Relaxed structures: Pa-3 PtP2(100) on I41/amd BaCu2O2(001)

1 cell of PtP2(100) on 1 of BaCu2O2(001), with [001] along [100]; the film is strained by −0.4% and −0.4% in the plane and +0.3% along its normal. The learned potential PET-MAD placed the film on the substrate, for up to three pairs of terminations. DFT then relaxed up to 6 Å on each side of the interface, with the rest of the substrate held and the rest of the film rigid, and the same atoms of each slab alone.

The interface (8 Ba, 16 Cu, 16 O, 32 P and 16 Pt atoms), relaxed in r2SCAN+rVV10:
88
Lattice="5.6927 0 0 0 5.6927 0 0 0 56" pbc="T T F"
O 5.657 0.018 7.299
Cu 5.679 1.822 7.329
Ba 2.846 5.625 7.263
O 2.84 2.892 7.679
Cu 1.48 2.893 8.872
Cu 4.196 2.895 8.878
Ba 5.687 0.007 9.903
O 5.687 2.953 9.94
O 2.843 0.006 9.981
Cu 2.845 1.444 11.139
Cu 2.845 4.246 11.127
O 2.846 2.846 12.339
Ba 0 2.846 12.443
O 0 0 12.547
Cu 1.423 0 13.697
Cu 4.269 0 13.697
O 2.846 0 14.846
Ba 2.846 2.846 14.95
O 0 2.846 15.053
Cu 0 1.423 16.203
Cu 0 4.269 16.203
O 0 0 17.353
Ba 2.846 0 17.457
O 2.846 2.846 17.56
Cu 1.423 2.846 18.71
Cu 4.269 2.846 18.71
O 0 2.846 19.86
Ba 0 0 19.963
O 2.846 0 20.067
Cu 2.858 1.409 21.254
Cu 2.856 4.288 21.256
O 2.863 2.85 22.392
O 0.003 0.005 22.489
Ba 0.02 2.831 22.504
Cu 1.43 5.681 23.608
Cu 4.248 5.687 23.584
O 2.846 0.05 24.696
O 5.591 3.276 24.958
Ba 2.884 2.761 25.086
Cu 5.654 4.895 25.735
P 0.223 0.564 27.477
P 3.033 4.801 27.572
Pt 2.341 1.224 28.233
Pt 5.183 4.132 28.215
P 4.564 1.867 28.635
P 1.72 3.476 28.703
P 1.656 0.613 30.373
P 4.518 4.708 30.355
Pt 5.146 1.244 30.962
Pt 2.301 4.08 30.989
P 2.93 1.871 31.606
P 0.086 3.457 31.607
P 0.075 0.62 33.208
P 2.919 4.711 33.211
Pt 2.297 1.241 33.84
Pt 5.143 4.088 33.841
P 4.518 1.863 34.473
P 1.673 3.461 34.473
P 1.674 0.615 36.072
P 4.519 4.711 36.072
Pt 5.143 1.241 36.705
Pt 2.297 4.087 36.705
P 2.918 1.867 37.337
P 0.076 3.466 37.339
P 0.075 0.62 38.936
P 2.919 4.711 38.938
Pt 2.297 1.241 39.569
Pt 5.143 4.088 39.569
P 4.518 1.863 40.201
P 1.673 3.461 40.201
P 1.674 0.615 41.8
P 4.519 4.711 41.8
Pt 5.143 1.241 42.432
Pt 2.297 4.087 42.433
P 2.918 1.867 43.065
P 0.076 3.466 43.067
P 0.082 0.609 44.665
P 2.926 4.723 44.667
Pt 2.289 1.239 45.278
Pt 5.135 4.093 45.277
P 4.503 1.873 45.892
P 1.657 3.459 45.895
P 1.676 0.618 47.61
P 4.525 4.719 47.611
Pt 5.137 1.286 48.042
Pt 2.296 4.051 48.045
P 3.012 1.931 48.728
P 0.167 3.406 48.726

The strained slab of Pa-3 PtP2(100) alone (32 P and 16 Pt atoms), relaxed in r2SCAN+rVV10:
48
Lattice="5.6927 0 0 0 5.6927 0 0 0 34.56" pbc="T T F"
P 0.28 0.585 6.657
P 3.125 4.762 6.657
Pt 2.394 1.212 7.393
Pt 5.24 4.135 7.393
P 4.638 1.863 7.826
P 1.792 3.484 7.827
P 1.694 0.627 9.491
P 4.541 4.719 9.492
Pt 5.177 1.256 10.115
Pt 2.33 4.09 10.115
P 2.96 1.882 10.746
P 0.114 3.465 10.746
P 0.1 0.627 12.35
P 2.943 4.718 12.353
Pt 2.322 1.248 12.983
Pt 5.168 4.095 12.984
P 4.543 1.87 13.615
P 1.698 3.467 13.616
P 1.699 0.622 15.214
P 4.544 4.717 15.215
Pt 5.168 1.248 15.847
Pt 2.322 4.094 15.847
P 2.943 1.873 16.48
P 0.101 3.473 16.481
P 0.1 0.627 18.078
P 2.943 4.718 18.081
Pt 2.322 1.248 18.711
Pt 5.168 4.095 18.712
P 4.543 1.87 19.343
P 1.698 3.467 19.344
P 1.699 0.622 20.942
P 4.544 4.717 20.943
Pt 5.168 1.248 21.575
Pt 2.322 4.094 21.575
P 2.943 1.873 22.207
P 0.101 3.473 22.209
P 0.107 0.615 23.807
P 2.951 4.73 23.81
Pt 2.314 1.245 24.42
Pt 5.16 4.1 24.42
P 4.528 1.879 25.035
P 1.682 3.465 25.038
P 1.701 0.624 26.753
P 4.55 4.725 26.753
Pt 5.162 1.292 27.185
Pt 2.321 4.058 27.187
P 3.037 1.938 27.87
P 0.192 3.413 27.869
